Relaxed structures from a DFT study of these cases:
- an O vacancy with added 2 H near the interface of amorphous HfO2 on amorphous InGa3Zn2O8
- an O vacancy near the interface of amorphous HfO2 on amorphous InGa3Zn2O8

They can include metastable forms and reference structures, such as a clean host or a free molecule. Learned potentials proposed many of the starting structures, and made any amorphous part.

A periodic cell (Ga30H2Hf40In10O159Zn20), relaxed in r2SCAN:
261
Lattice="11 0 0 0 11 0 0 0 25.96" pbc="T T T"
O 6.336 8.379 0.006
Ga 0.893 4.847 0.207
O 0.647 1.313 0.353
Ga 1.83 9.339 0.549
O 4.533 5.737 0.738
O 4.284 10.978 0.655
O 0.608 7.989 0.783
O 3.475 8.454 0.907
Zn 4.768 1.877 0.994
O 10.281 5.825 0.954
In 9.729 2.445 1.08
O 7.696 9.958 1.343
Zn 7.282 0.852 1.733
O 1.84 5.488 1.705
O 7.178 5.864 1.723
Zn 7.083 7.965 1.804
In 9.778 9.821 1.843
O 1.02 10.341 1.923
Ga 1.389 1.279 2.119
O 6.224 2.603 2.146
Zn 5.72 4.56 2.104
Ga 4.496 9.765 2.095
O 3.147 2.007 2.169
Ga 0.504 6.759 2.276
O 9.05 7.774 2.334
O 0.575 3.018 2.367
O 9.337 0.87 2.467
O 8.882 3.715 2.547
Ga 8.892 5.599 2.538
In 3.466 6.755 2.465
Zn 2.631 3.815 2.706
O 5.222 8.068 2.865
O 5.752 0.045 2.977
O 1.696 7.857 3.151
O 4.234 4.878 3.376
O 3.326 10.16 3.471
Zn 7.564 2.841 3.645
O 10.581 5.783 3.565
Zn 4.042 0.998 3.709
Ga 1.49 9.662 3.731
Ga 0.145 4.048 3.876
O 10.278 9.639 3.988
O 1.152 0.748 4.051
O 8.156 6.035 4.294
In 10.055 0.784 4.508
In 9.042 7.936 4.496
Ga 6.718 10.633 4.468
O 1.876 4.239 4.558
Ga 5.43 7.872 4.721
O 7.083 8.871 4.684
O 7.976 0.973 4.918
O 3.438 6.874 4.852
O 10.187 2.949 5.001
O 6.584 3.542 5.097
O 3.655 2.011 5.231
Ga 3.441 5.029 5.157
Ga 7.184 5.177 5.553
O 1.584 9.305 5.583
O 5.857 6.417 5.715
O 5.811 0.222 5.957
In 1.876 1.297 5.996
Ga 2.712 7.997 6.096
Zn 5.031 2.908 6.167
O 4.527 8.666 6.33
O 10.784 0.327 6.54
O 9.681 7.892 6.464
Zn 10.977 9.298 6.67
Ga 7.389 1.104 6.756
Ga 10.347 3.39 6.776
O 4.046 4.535 6.84
Ga 4.687 10.356 7.105
O 10.44 5.143 7.23
O 0.991 2.698 7.268
O 7.861 5.162 7.291
O 2.991 0.047 7.351
Zn 5.579 7.176 7.428
O 9.001 2.298 7.542
O 6.23 2.294 7.581
Ga 9.03 6.61 7.627
O 1.96 7.387 7.654
O 8.247 10.723 7.723
Ga 9.857 0.59 8.17
Zn 0.838 5.856 8.213
O 7.329 7.612 8.209
O 0.328 9.79 8.626
O 5.726 10.359 8.606
In 7.606 3.577 8.691
Ga 4.121 4.661 8.781
Ga 7.384 9.384 8.816
Ga 2.12 10.368 8.84
O 4.465 6.644 8.916
Zn 1.628 2.689 9.003
O 3.653 2.886 9.138
Zn 5.329 1.54 9.175
O 10.14 6.858 9.2
Ga 2.738 7.392 9.405
O 3.376 9.163 9.436
O 2.269 5.47 9.541
O 5.925 4.591 9.596
O 1.81 0.802 9.893
O 9.832 0.986 9.976
Ga 10.658 8.67 9.999
O 8.869 9.251 10.043
O 7.047 2.015 10.093
In 6.218 6.593 10.24
O 8.752 4.146 10.471
O 6.328 8.793 10.487
O 1.287 7.858 10.611
Ga 4.74 9.837 10.594
O 4.564 0.655 10.665
Ga 9.483 5.852 10.68
O 1.054 3.174 10.759
Ga 8.256 0.964 10.978
Zn 0.42 0.41 11.1
In 3.134 2.065 11.189
O 8.069 6.83 11.191
Ga 1.759 4.88 11.343
Zn 7.108 3.454 11.581
Ga 7.888 8.741 11.633
O 3.417 4.082 11.693
O 10.93 5.356 11.657
O 10.942 9.589 11.831
O 5.111 6.531 11.999
In 10.17 3.186 12.094
O 7.91 10.609 12.17
O 4.265 9.299 12.293
O 8.245 2.092 12.504
Ga 1.047 8.107 12.526
O 10.797 1.219 12.716
Ga 4.638 4.936 12.685
O 2.047 6.339 12.813
H 5.452 0.722 13.039
O 2.61 1.148 12.95
O 5.986 3.731 13.065
Zn 5.551 8.1 13.131
Zn 9.751 10.57 13.112
O 1 3.681 13.393
O 10.466 7.402 13.357
O 7.466 8.285 13.363
Zn 4.022 10.834 13.404
O 9.426 4.494 13.678
Hf 0.204 5.56 13.86
Hf 7.042 0.967 14.112
Hf 1.225 1.866 14.192
O 1.911 8.531 14.169
Zn 8.827 7.407 14.423
O 4.324 5.195 14.516
Hf 3.176 6.929 14.695
O 8.666 10.915 14.728
O 4.942 7.945 14.976
H 5.114 1.952 15.164
O 10.338 2.4 15.219
O 7.54 2.583 15.209
Hf 5.855 3.925 15.191
O 3.29 10.55 15.187
O 0.483 0.049 15.255
O 1.669 5.713 15.342
O 6.04 10.682 15.407
O 2.387 2.357 15.737
Hf 9.116 4.041 15.679
O 7.254 5.235 15.653
O 10.128 5.873 15.68
Hf 1.648 9.548 15.988
Hf 9.783 0.75 16.13
O 8.092 7.982 16.101
Hf 6.258 8.819 16.331
Hf 4.359 0.474 16.603
O 2.745 7.729 16.615
O 0.066 8.162 16.711
Hf 0.728 6.257 17.043
O 0.104 3.973 17.071
O 5.43 3.996 17.143
Hf 1.924 3.112 17.457
O 8.497 4.276 17.64
O 5.569 7.24 17.583
O 10.158 10.362 17.586
O 2.491 10.496 17.611
O 5.998 1.183 17.712
O 4.918 9.752 17.695
Hf 6.891 5.619 17.806
Hf 9.193 8.494 17.767
O 9.443 1.803 17.879
O 2.306 5.027 18.02
O 7.507 9.673 17.952
O 3.567 1.941 18.061
Hf 3.759 8.049 18.411
O 0.985 1.746 18.635
O 8.28 6.846 18.67
Hf 10.053 3.637 18.831
Hf 5.378 2.842 18.852
O 10.793 5.777 18.858
O 1.72 7.61 19.018
Hf 6.577 0.003 19.3
Hf 10.19 0.471 19.261
Hf 2.744 0.491 19.433
O 6.156 4.77 19.482
O 10.164 8.399 19.591
O 3.909 6.486 19.702
O 7.029 2.091 19.856
Hf 1.827 5.698 19.927
O 3.395 9.456 20.015
O 4.717 0.924 20.074
O 0.89 10.702 20.113
O 0.84 3.919 20.214
O 8.884 4.526 20.215
O 8.484 10.827 20.169
Hf 9.494 6.482 20.421
O 9.907 2.132 20.493
O 4.251 3.438 20.464
Hf 0.957 8.746 20.574
O 6.236 9.761 20.97
O 2.39 1.642 21.168
Hf 4.801 5.316 21.195
Hf 7.705 3.278 21.33
O 0.437 6.757 21.287
O 8.125 7.685 21.337
Hf 0.605 2.413 21.539
O 2.707 5.591 21.749
Hf 4.436 9.041 21.85
Hf 8.193 9.626 21.841
Hf 4.27 2.012 22.03
O 6.682 4.891 22.029
O 5.368 7.186 22.026
O 10.354 9.506 21.956
O 2.355 8.414 22.12
O 9.171 5.667 22.435
O 6.277 2.14 22.523
O 4.236 10.949 22.52
O 4.282 3.976 22.924
Hf 7.294 6.669 22.948
O 8.739 2.832 23.005
O 0.511 3.552 23.136
Hf 1.678 6.746 23.092
O 0.467 0.974 23.215
O 7.306 8.69 23.529
O 8.739 10.764 23.521
Hf 10.736 10.181 23.779
Hf 9.653 4.43 23.939
O 0.349 8.199 23.949
O 3.201 1.706 24.039
O 4.331 8.911 24.005
Hf 7.127 2.193 24.43
O 3.147 6.36 24.409
O 0.357 5.798 24.535
O 5.84 5.96 24.481
Hf 3.942 10.844 24.555
O 6.088 0.294 24.68
Hf 1.296 2.197 24.665
O 8.556 6.456 24.712
Hf 4.176 4.481 24.81
O 1.925 10.262 24.932
O 8.064 3.884 25.159
Hf 7.536 9.974 25.172
O 5.444 2.991 25.417
Hf 10.226 7.365 25.399
Hf 4.679 7.454 25.365
O 10.709 3.492 25.533
O 2.361 3.828 25.486
O 9.649 9.41 25.544
Zn 7.218 5.465 25.832
O 8.222 1.227 25.888

A periodic cell (Ga30H2Hf40In10O159Zn20, charge +2), relaxed in r2SCAN:
261
Lattice="11 0 0 0 11 0 0 0 25.96" pbc="T T T"
Ga 0.884 4.799 0.239
O 0.664 1.3 0.36
Ga 1.849 9.308 0.551
O 4.552 5.689 0.718
O 4.304 10.965 0.664
O 0.629 7.954 0.78
O 3.504 8.424 0.904
Zn 4.791 1.863 1.007
O 10.288 5.783 0.972
In 9.742 2.421 1.087
O 7.689 9.938 1.335
Zn 7.289 0.834 1.721
O 1.865 5.477 1.709
O 7.213 5.844 1.711
Zn 7.114 7.942 1.804
In 9.795 9.815 1.83
O 1.049 10.325 1.916
Ga 1.424 1.274 2.114
O 6.241 2.603 2.147
Zn 5.75 4.557 2.112
Ga 4.528 9.754 2.1
O 3.18 2.008 2.188
Ga 0.532 6.751 2.284
O 9.092 7.776 2.309
O 0.613 3.024 2.357
O 9.35 0.847 2.463
Ga 8.924 5.57 2.534
In 3.487 6.76 2.46
O 8.909 3.689 2.566
Zn 2.683 3.82 2.723
O 5.258 8.06 2.861
O 5.779 0.045 2.995
O 1.723 7.843 3.169
O 4.273 4.919 3.393
O 3.356 10.138 3.474
Zn 7.571 2.827 3.644
O 10.61 5.777 3.575
Zn 4.055 0.981 3.717
Ga 1.51 9.653 3.723
Ga 0.21 4.053 3.873
O 1.189 0.743 4.042
O 10.326 9.639 3.984
O 8.184 6.064 4.273
In 10.098 0.799 4.487
In 9.093 7.948 4.476
Ga 6.768 10.645 4.473
O 1.935 4.263 4.576
Ga 5.471 7.886 4.714
O 7.129 8.881 4.688
O 8.024 0.998 4.917
O 3.484 6.927 4.898
O 10.288 2.955 5.022
O 6.61 3.566 5.098
Ga 3.483 5.081 5.177
O 3.688 1.929 5.29
Ga 7.22 5.202 5.526
O 1.649 9.365 5.601
O 5.893 6.435 5.722
O 5.896 0.236 5.986
In 1.908 1.189 6.022
Zn 5.051 2.913 6.149
Ga 2.794 8.077 6.134
O 4.611 8.713 6.367
O 10.818 0.313 6.525
O 9.746 7.919 6.457
Zn 0.045 9.316 6.695
Ga 7.445 1.15 6.751
Ga 10.49 3.412 6.783
O 4.08 4.541 6.863
Ga 4.774 10.404 7.14
O 1.057 2.602 7.335
O 7.93 5.241 7.263
O 10.551 5.159 7.284
O 3.062 0.011 7.443
Zn 5.662 7.239 7.413
O 9.088 2.345 7.511
O 6.284 2.353 7.563
Ga 9.127 6.639 7.612
O 2.077 7.511 7.741
O 8.299 10.793 7.773
Ga 9.932 0.669 8.139
Zn 0.949 5.954 8.212
O 7.373 7.681 8.276
In 7.704 3.631 8.603
O 0.453 9.835 8.665
O 5.762 10.467 8.684
Ga 4.216 4.687 8.783
O 4.562 6.67 8.914
Ga 7.434 9.47 8.862
Zn 1.788 2.647 9.035
Ga 2.246 10.346 8.955
Zn 5.425 1.575 9.208
O 3.78 2.912 9.228
O 10.207 6.93 9.193
Ga 2.867 7.44 9.487
O 2.373 5.516 9.561
O 6.048 4.632 9.659
O 3.491 9.218 9.755
O 2.013 0.801 10.019
O 9.979 1.038 9.954
O 7.207 2.039 9.982
Ga 10.734 8.718 9.993
O 8.949 9.325 10.087
In 6.323 6.697 10.193
O 8.866 4.198 10.405
O 1.338 7.877 10.636
O 6.424 8.894 10.566
Ga 9.556 5.908 10.651
O 1.099 3.193 10.751
Ga 4.901 9.992 10.809
O 4.879 0.831 10.928
Ga 8.384 0.987 10.885
Zn 0.519 0.455 11.122
O 8.146 6.87 11.217
In 3.265 2.067 11.318
Ga 1.797 4.892 11.296
Zn 7.105 3.559 11.363
O 0.007 5.429 11.653
Ga 8.002 8.777 11.673
O 3.417 4.105 11.773
O 5.118 6.721 11.926
O 0.017 9.631 11.862
In 10.23 3.241 11.997
O 7.968 10.705 12.161
O 8.241 2.176 12.395
Ga 1.078 8.114 12.537
Ga 4.659 5.108 12.576
O 4.725 9.663 12.635
O 10.776 1.274 12.697
O 6.029 3.889 12.874
O 2.108 6.403 12.858
O 2.552 1.024 12.99
Zn 5.732 8.068 13.23
Zn 9.894 10.546 13.184
O 1.038 3.676 13.406
O 7.645 8.334 13.425
O 10.557 7.46 13.458
O 9.487 4.474 13.63
Zn 3.243 10.315 13.624
Hf 7.258 1.044 13.825
Hf 0.253 5.57 13.844
O 2.08 8.715 14.085
Hf 1.178 1.872 14.199
H 5.25 1.89 14.392
O 4.41 5.329 14.429
H 5.433 10.244 14.444
Zn 8.89 7.382 14.566
Hf 3.196 6.977 14.725
O 8.661 10.955 14.703
Hf 5.869 3.927 14.947
O 4.936 8.072 15.004
O 7.586 2.555 15.059
O 5.953 10.694 15.142
O 0.466 0.012 15.216
O 10.359 2.347 15.246
O 1.694 5.723 15.336
Hf 9.164 4.003 15.624
O 7.217 5.154 15.618
O 10.118 5.86 15.632
O 3.241 10.656 15.589
O 2.502 2.334 15.683
Hf 9.767 0.714 16.178
Hf 4.422 1.172 16.198
Hf 1.532 9.546 16.241
O 7.944 7.746 16.269
Hf 6.173 8.807 16.537
O 4.993 3.234 16.579
O 2.691 7.725 16.619
O 10.989 8.077 16.684
O 0.13 3.969 17.013
Hf 0.731 6.189 17.057
Hf 1.92 3.075 17.443
O 8.598 4.33 17.545
O 5.488 7.161 17.511
O 5.884 1.036 17.574
Hf 7.094 5.794 17.639
O 10.348 10.338 17.554
Hf 9.238 8.506 17.786
O 7.631 9.815 17.76
O 9.37 1.751 17.875
O 3.463 1.791 18.04
O 2.296 4.966 18.043
O 2.237 10.058 17.966
O 5.059 9.578 18.102
Hf 3.682 8.043 18.485
O 0.913 1.729 18.557
Hf 5.357 2.772 18.733
O 8.308 6.916 18.742
Hf 10.057 3.597 18.818
O 6.088 4.635 18.822
O 10.771 5.738 18.854
O 1.671 7.536 19.044
Hf 10.134 0.413 19.294
Hf 6.461 10.889 19.262
Hf 2.733 0.406 19.447
O 10.183 8.443 19.578
O 6.98 2.038 19.748
O 3.865 6.447 19.753
O 4.699 0.874 20.043
Hf 1.776 5.653 19.957
O 8.828 4.489 20.14
O 8.421 10.742 20.131
O 0.777 3.866 20.208
O 3.277 9.406 20.159
O 0.822 10.792 20.264
O 4.394 3.438 20.422
O 9.854 2.091 20.475
Hf 9.498 6.435 20.453
Hf 0.981 8.764 20.604
O 6.199 9.706 20.979
O 2.417 1.683 21.114
Hf 7.695 3.183 21.277
Hf 4.677 5.302 21.296
O 0.418 6.755 21.291
O 8.122 7.643 21.33
Hf 0.583 2.311 21.534
O 6.654 4.872 21.797
O 2.626 5.509 21.788
Hf 8.168 9.581 21.846
Hf 4.413 9.013 21.912
Hf 4.279 1.986 22.01
O 10.331 9.447 21.969
O 5.329 7.143 22.065
O 2.321 8.375 22.195
O 9.142 5.591 22.396
O 6.285 2.107 22.485
O 4.232 10.941 22.525
O 4.27 3.945 22.925
Hf 7.276 6.61 22.92
O 8.725 2.79 22.972
O 0.496 3.487 23.109
Hf 1.639 6.712 23.14
O 0.468 0.92 23.209
O 7.292 8.626 23.516
O 8.72 10.722 23.518
Hf 10.72 10.133 23.787
Hf 9.649 4.382 23.925
O 3.197 1.695 24.027
O 0.32 8.156 23.977
O 4.332 8.903 24.035
Hf 7.14 2.144 24.416
O 5.849 5.897 24.446
O 3.153 6.326 24.402
O 0.336 5.753 24.551
Hf 3.94 10.843 24.572
O 6.095 0.257 24.669
Hf 1.292 2.168 24.657
O 8.564 6.407 24.674
Hf 4.171 4.433 24.84
O 1.933 10.239 24.938
O 8.05 3.853 25.12
Hf 7.526 9.923 25.169
O 5.446 2.942 25.399
Hf 10.204 7.323 25.432
Hf 4.693 7.413 25.355
O 10.698 3.457 25.522
O 2.351 3.796 25.495
O 9.638 9.377 25.549
Zn 7.226 5.438 25.821
O 8.23 1.212 25.887
O 6.362 8.312 25.956

A periodic cell (Ga30H2Hf40In10O159Zn20), relaxed in r2SCAN:
261
Lattice="11 0 0 0 11 0 0 0 25.96" pbc="T T T"
O 6.32 8.392 -0.002
Ga 0.862 4.845 0.222
O 0.632 1.323 0.341
Ga 1.827 9.345 0.544
O 4.275 10.991 0.639
O 4.5 5.758 0.69
O 0.633 7.965 0.749
O 10.27 5.817 0.939
O 3.471 8.471 0.896
Zn 4.779 1.888 1.008
In 9.727 2.442 1.089
O 7.693 9.969 1.33
Zn 7.289 0.859 1.743
O 1.84 5.496 1.694
O 7.174 5.871 1.716
Zn 7.092 7.979 1.81
In 9.783 9.838 1.847
O 1.018 10.347 1.899
Ga 1.396 1.288 2.113
O 6.251 2.591 2.133
Ga 4.506 9.77 2.087
O 3.152 2.02 2.152
Zn 5.797 4.534 2.213
O 0.582 3.035 2.346
Ga 0.516 6.774 2.273
O 9.081 7.788 2.282
O 9.336 0.874 2.468
O 8.88 3.72 2.533
Ga 8.903 5.597 2.523
In 3.473 6.759 2.476
Zn 2.652 3.826 2.699
O 5.236 8.07 2.841
O 5.756 0.043 2.972
O 1.707 7.868 3.141
O 4.256 4.889 3.358
O 3.328 10.161 3.447
O 10.596 5.789 3.552
Zn 4.045 0.996 3.693
Zn 7.627 2.783 3.664
Ga 1.495 9.669 3.727
Ga 0.183 4.06 3.876
O 1.185 0.755 4.028
O 10.33 9.641 3.978
O 8.169 6.068 4.253
In 10.103 0.794 4.517
O 1.916 4.245 4.549
In 9.091 7.944 4.478
Ga 6.752 10.641 4.452
O 7.129 8.874 4.636
Ga 5.475 7.882 4.698
O 3.453 6.869 4.85
O 8.018 0.989 4.91
O 10.228 2.967 5.007
O 6.57 3.584 5.011
O 3.704 1.959 5.25
Ga 3.483 5.026 5.167
Ga 7.214 5.187 5.51
O 1.639 9.327 5.59
O 5.885 6.423 5.696
O 5.905 0.189 5.989
In 1.93 1.223 6.015
Zn 5.093 2.884 6.135
Ga 2.761 8.007 6.101
O 4.582 8.66 6.328
O 10.848 0.331 6.546
O 9.74 7.905 6.453
Zn 0.021 9.323 6.667
Ga 7.486 1.066 6.766
Ga 10.473 3.38 6.782
O 4.105 4.504 6.844
Ga 4.752 10.341 7.11
O 10.525 5.143 7.247
O 7.913 5.188 7.241
O 1.106 2.686 7.291
O 3.061 0.014 7.416
Zn 5.655 7.2 7.406
O 6.334 2.307 7.534
O 9.135 2.285 7.564
Ga 9.132 6.59 7.589
O 2.06 7.41 7.699
O 8.35 10.733 7.807
Ga 9.977 0.608 8.23
Zn 0.954 5.851 8.198
O 7.401 7.612 8.261
In 7.731 3.579 8.602
O 5.782 10.355 8.632
O 0.392 9.832 8.661
Ga 4.224 4.614 8.768
O 4.581 6.583 8.91
Ga 7.464 9.393 8.863
Ga 2.212 10.312 8.899
Zn 1.752 2.608 9.022
Zn 5.49 1.447 9.12
O 3.785 2.82 9.146
O 10.206 6.877 9.194
Ga 2.867 7.359 9.431
O 2.365 5.432 9.57
O 3.479 9.143 9.581
O 6.06 4.522 9.698
O 1.992 0.738 10.015
O 7.235 1.926 9.973
Ga 10.725 8.655 9.973
O 9.96 1.019 10.099
In 6.385 6.601 10.161
O 8.958 9.311 10.153
O 8.877 4.111 10.438
O 6.446 8.795 10.533
Ga 9.575 5.83 10.638
O 1.344 7.822 10.587
Ga 4.885 9.86 10.666
O 4.934 0.688 10.818
O 1.132 3.107 10.785
Ga 8.313 0.841 10.972
In 3.383 1.987 11.149
Zn 0.525 0.433 11.187
O 8.188 6.807 11.247
Zn 7.103 3.384 11.324
Ga 1.833 4.803 11.337
O 3.52 4.028 11.692
O 0 5.313 11.677
Ga 7.988 8.718 11.706
In 10.231 3.062 11.934
O 5.212 6.637 11.911
O 0.109 9.606 11.864
O 7.769 10.61 12.238
O 4.472 9.352 12.393
O 8.258 2.06 12.466
Ga 4.669 5.082 12.536
Ga 1.137 8.042 12.467
O 2.121 6.352 12.814
O 0.063 1.296 12.931
O 6.076 3.865 12.916
O 2.973 1.07 12.966
Zn 5.686 8.071 13.173
O 1.331 3.756 13.416
O 10.6 7.415 13.42
O 7.586 8.243 13.442
H 6.733 4.289 13.528
Zn 10.353 10.343 13.455
Zn 3.398 10.256 13.589
O 9.672 4.143 13.722
Hf 0.208 5.489 13.815
Hf 7.48 0.724 14.009
Hf 1.667 1.997 14.101
O 2.082 8.66 14.064
O 4.239 5.284 14.357
Zn 8.967 7.512 14.559
Hf 3.108 6.979 14.688
O 8.864 10.605 14.745
H 5.677 1.962 14.94
O 4.9 7.946 14.966
O 0.313 10.576 15.118
O 6.985 4.6 15.188
O 6.067 10.658 15.207
O 8.503 2.053 15.28
Hf 5.089 3.803 15.347
O 1.592 5.742 15.332
O 3.014 10.784 15.437
O 3.251 2.739 15.539
O 9.941 5.888 15.54
Hf 8.836 4.082 15.614
O 0.649 1.953 15.86
Hf 9.953 0.825 16.101
O 7.948 7.816 16.219
Hf 1.494 9.43 16.191
Hf 4.597 0.592 16.366
Hf 6.174 8.797 16.351
O 2.683 7.718 16.597
O 10.889 8.064 16.756
O 10.894 4.034 16.976
Hf 0.505 6.111 16.998
Hf 1.819 2.975 17.224
O 5.248 4.138 17.236
O 4.742 9.867 17.5
O 8.302 4.412 17.562
O 5.462 7.308 17.625
O 10.011 10.407 17.558
O 6.004 1.278 17.678
Hf 9.075 8.53 17.822
O 3.473 1.816 17.922
O 9.504 1.871 17.864
O 7.358 9.697 17.947
O 2.099 10.125 17.917
O 2.084 4.859 17.975
Hf 6.762 5.704 18.015
Hf 3.602 8.127 18.442
O 1.017 1.786 18.654
Hf 9.974 3.695 18.832
O 8.139 6.92 18.795
Hf 5.253 2.84 18.904
O 10.666 5.801 18.856
O 1.642 7.601 19.061
Hf 6.543 0.066 19.337
Hf 10.143 0.513 19.265
Hf 2.682 0.494 19.396
O 6.055 4.791 19.567
O 3.797 6.445 19.637
O 10.082 8.438 19.594
O 6.955 2.152 19.851
Hf 1.749 5.685 19.895
O 4.675 0.972 20.008
O 3.435 9.486 20.032
O 8.741 4.561 20.148
O 0.796 10.783 20.215
O 8.441 10.855 20.155
O 0.659 3.966 20.257
O 9.83 2.159 20.468
O 4.144 3.457 20.472
Hf 9.434 6.487 20.476
Hf 0.866 8.781 20.59
O 6.206 9.817 20.968
O 2.356 1.652 21.145
Hf 4.687 5.348 21.249
O 0.369 6.783 21.283
Hf 7.634 3.322 21.367
O 8.087 7.702 21.374
Hf 0.548 2.386 21.525
O 2.614 5.593 21.725
Hf 4.4 9.077 21.873
Hf 8.153 9.646 21.867
O 5.303 7.209 21.992
O 10.298 9.486 21.972
Hf 4.191 2.051 22.076
O 6.597 4.914 22.052
O 2.307 8.438 22.092
O 9.095 5.62 22.405
O 6.215 2.173 22.509
O 4.212 10.99 22.513
O 4.214 4.016 22.937
O 8.689 2.833 23.001
Hf 7.242 6.678 22.97
O 0.46 3.535 23.116
Hf 1.632 6.767 23.098
O 0.426 0.972 23.206
O 7.245 8.714 23.521
O 8.712 10.775 23.518
Hf 10.714 10.179 23.797
Hf 9.619 4.432 23.949
O 0.321 8.202 23.95
O 3.16 1.725 24.019
O 4.291 8.939 24.002
Hf 7.09 2.198 24.435
O 3.125 6.392 24.371
O 0.316 5.797 24.514
O 5.817 5.991 24.465
Hf 3.911 10.865 24.564
O 6.06 0.306 24.659
Hf 1.253 2.21 24.653
O 8.537 6.46 24.687
Hf 4.14 4.511 24.857
O 1.895 10.271 24.916
O 8.024 3.899 25.146
Hf 7.511 9.997 25.183
O 5.407 2.999 25.396
Hf 10.202 7.369 25.417
Hf 4.654 7.48 25.375
O 10.676 3.493 25.52
O 2.322 3.841 25.47
O 9.632 9.413 25.526
Zn 7.178 5.476 25.832
O 8.201 1.229 25.863
